Relaxed structures: P63mc MgTe(10-10) on Fm-3m Rb2SnCl6(100)

3 cells of MgTe(10-10) on 2 of Rb2SnCl6(100), with [0001] along [011]; the film is strained by +3.7% and −4.7% in the plane and +0.2% along its normal. The learned potential PET-MAD placed the film on the substrate, for up to three pairs of terminations. DFT then relaxed up to 6 Å on each side of the interface, with the rest of the substrate held and the rest of the film rigid, and the same atoms of each slab alone.

The interface (48 Cl, 30 Mg, 16 Rb, 8 Sn and 30 Te atoms), relaxed in r2SCAN+rVV10:
132
Lattice="7.087 0 0 0 14.1741 0 0 0 53.76" pbc="T T F"
Cl 3.537 3.537 7.142
Cl 3.537 10.624 7.142
Rb 3.535 0.002 7.558
Rb 3.535 7.089 7.558
Cl 1.82 1.81 9.644
Cl 5.266 1.808 9.636
Sn 3.545 3.539 9.607
Cl 1.823 5.269 9.64
Cl 5.266 5.269 9.632
Cl 1.82 8.897 9.644
Cl 5.266 8.895 9.636
Sn 3.545 10.626 9.607
Cl 1.823 12.356 9.64
Cl 5.266 12.356 9.632
Rb 0.003 3.543 12.129
Cl 3.549 3.543 12.058
Rb 0.003 10.63 12.129
Cl 3.549 10.63 12.058
Cl 7.085 -0.001 12.225
Rb 3.546 7.085 12.201
Cl 7.085 7.086 12.225
Rb 3.546 14.172 12.201
Sn 0 0 14.672
Cl 1.728 1.728 14.672
Cl 5.359 1.728 14.672
Cl 1.728 5.359 14.672
Cl 5.359 5.359 14.672
Sn 0 7.087 14.672
Cl 1.728 8.815 14.672
Cl 5.359 8.815 14.672
Cl 1.728 12.447 14.672
Cl 5.359 12.447 14.672
Cl 0 0 17.115
Cl 0 7.087 17.115
Rb 3.543 0 17.177
Rb 0 3.543 17.177
Cl 3.543 3.543 17.24
Rb 3.543 7.087 17.177
Rb 0 10.631 17.177
Cl 3.543 10.631 17.24
Cl 1.816 1.816 19.683
Cl 5.271 1.816 19.683
Sn 3.543 3.543 19.683
Cl 1.816 5.271 19.683
Cl 5.271 5.271 19.683
Cl 1.816 8.903 19.683
Cl 5.271 8.903 19.683
Sn 3.543 10.631 19.683
Cl 1.816 12.358 19.683
Cl 5.271 12.358 19.683
Cl 3.604 3.556 22.117
Rb 6.973 3.561 22.124
Cl 3.575 10.636 22.149
Rb 3.513 7.1 22.169
Rb 3.504 14.138 22.177
Rb 0.041 10.596 22.302
Cl 6.842 7.283 22.358
Cl 6.801 13.864 22.479
Cl 1.711 1.799 24.209
Cl 1.683 5.307 24.289
Cl 1.877 8.69 24.69
Cl 5.403 1.778 24.806
Cl 5.366 5.41 24.841
Sn 0.055 7.048 24.778
Sn 0.079 0.114 24.87
Cl 1.889 12.634 24.857
Cl 5.621 8.835 25.309
Cl 5.655 12.602 25.652
Rb 3.096 3.541 26.593
Cl 0.784 0.805 27.237
Cl 0.702 6.667 27.221
Rb 0.804 10.551 27.154
Te 4.141 10.696 29.106
Te 4.047 5.97 29.207
Te 4.072 1.267 29.254
Mg 6.762 1.207 29.368
Mg 6.738 6.05 29.353
Te 0.657 3.637 30.446
Mg 3.468 8.346 30.499
Mg 3.469 13.05 30.498
Mg 3.491 3.628 30.62
Mg 6.36 10.708 30.581
Te 0.664 13.056 30.642
Te 0.659 8.353 30.658
Mg 7.023 3.629 33.156
Te 4.223 8.372 33.235
Te 4.227 13.052 33.236
Te 4.249 3.629 33.309
Mg 6.991 8.317 33.327
Mg 6.997 13.112 33.314
Te 0.712 1.265 34.522
Te 0.712 5.989 34.522
Te 0.712 10.714 34.522
Mg 3.469 1.264 34.551
Mg 3.469 5.989 34.551
Mg 3.469 10.714 34.551
Te 4.255 1.263 37.222
Mg 7.011 1.266 37.194
Te 4.255 5.988 37.222
Mg 7.011 5.991 37.194
Te 4.255 10.712 37.222
Mg 7.011 10.716 37.194
Te 0.712 3.627 38.474
Mg 3.469 3.627 38.502
Te 0.712 8.352 38.474
Mg 3.469 8.351 38.502
Te 0.712 13.076 38.474
Mg 3.469 13.076 38.502
Mg 7.011 3.628 41.145
Mg 7.011 8.353 41.145
Mg 7.011 13.078 41.145
Te 4.255 3.625 41.173
Te 4.255 8.35 41.173
Te 4.255 13.075 41.173
Mg 3.428 1.263 42.387
Mg 3.428 5.988 42.387
Mg 3.428 10.712 42.387
Te 0.674 1.265 42.451
Te 0.674 5.989 42.451
Te 0.674 10.714 42.451
Te 4.232 1.256 45.068
Te 4.232 5.981 45.068
Te 4.232 10.706 45.068
Mg 7.058 1.252 45.206
Mg 7.058 5.977 45.206
Mg 7.058 10.702 45.206
Mg 2.995 3.618 45.763
Mg 2.995 8.343 45.763
Mg 2.995 13.068 45.763
Te 0.487 3.613 46.603
Te 0.487 8.338 46.603
Te 0.487 13.062 46.603

The strained slab of P63mc MgTe(10-10) alone (30 Mg and 30 Te atoms), relaxed in r2SCAN+rVV10:
60
Lattice="7.087 0 0 0 14.1741 0 0 0 30.72" pbc="T T F"
Te 4.017 1.266 6.604
Te 4.015 5.991 6.604
Te 4.017 10.715 6.604
Mg 6.524 1.271 7.443
Mg 6.522 5.997 7.445
Mg 6.522 10.721 7.446
Mg 3.497 3.629 7.999
Mg 3.497 8.355 8
Mg 3.497 13.079 8
Te 0.672 3.634 8.14
Te 0.672 8.358 8.14
Te 0.673 13.084 8.139
Te 4.198 3.64 10.758
Mg 6.952 3.641 10.82
Te 4.197 8.365 10.758
Mg 6.951 8.366 10.82
Te 4.198 13.089 10.758
Mg 6.952 13.091 10.819
Te 0.694 1.279 12.035
Te 0.694 6.004 12.035
Te 0.694 10.728 12.035
Mg 3.451 1.279 12.064
Mg 3.451 6.003 12.064
Mg 3.451 10.728 12.064
Te 4.237 1.277 14.735
Mg 6.993 1.28 14.707
Te 4.237 6.002 14.735
Mg 6.993 6.005 14.707
Te 4.237 10.727 14.735
Mg 6.993 10.73 14.707
Te 0.694 3.641 15.987
Mg 3.451 3.641 16.015
Te 0.694 8.366 15.987
Mg 3.451 8.366 16.015
Te 0.694 13.091 15.987
Mg 3.451 13.09 16.015
Te 4.237 3.639 18.686
Mg 6.993 3.643 18.658
Te 4.237 8.364 18.686
Mg 6.993 8.367 18.658
Te 4.237 13.089 18.686
Mg 6.993 13.092 18.658
Mg 3.41 1.277 19.901
Mg 3.41 6.002 19.901
Mg 3.41 10.726 19.901
Te 0.656 1.279 19.964
Te 0.656 6.004 19.964
Te 0.656 10.728 19.964
Te 4.215 1.27 22.581
Te 4.215 5.995 22.581
Te 4.215 10.72 22.581
Mg 7.04 1.267 22.719
Mg 7.04 5.991 22.719
Mg 7.04 10.716 22.719
Mg 2.977 3.633 23.276
Mg 2.977 8.357 23.276
Mg 2.977 13.082 23.276
Te 0.469 3.627 24.116
Te 0.469 8.352 24.116
Te 0.469 13.077 24.116
